Relaxed crystal structures

Pb2Cu(OH)4Cl2 (P4mm), relaxed in r2SCAN+rVV10:
{"group": "P4mm", "cell": {"a": 5.838, "c": 5.455}, "sites": [["Pb", "2c", 0.5, 0, 0], ["Cu", "1a", 0, 0, 0.3008], ["O", "4d", 0.235, 0.235, 0.2415], ["H", "4d", 0.3, 0.3, 0.3902], ["Cl", "1a", 0, 0, 0.7623], ["Cl", "1b", 0.5, 0.5, 0.6937]]}

Cu(OH)F (P21), relaxed in r2SCAN+rVV10:
{"group": "P2_1", "cell": {"a": 3.222, "b": 4.948, "c": 5.198, "beta": 120.37}, "sites": [["Cu", "2a", 0.0351, 0, 0.7717], ["O", "2a", 0.1854, 0.3392, 0.9831], ["F", "2a", 0.8349, 0.675, 0.5186], ["H", "2a", 0.0647, 0.4634, 0.8135]]}

Cu(OH)F (Pc), relaxed in r2SCAN+rVV10:
{"group": "Pc", "cell": {"a": 3.222, "b": 4.42, "c": 5.463, "beta": 114.54}, "sites": [["Cu", "2a", 0, 0.7707, 0], ["O", "2a", 0.3007, -0.0213, 0.3383], ["F", "2a", 0.7486, 0.5231, 0.6702], ["H", "2a", 0.4351, 0.8103, 0.4625]]}
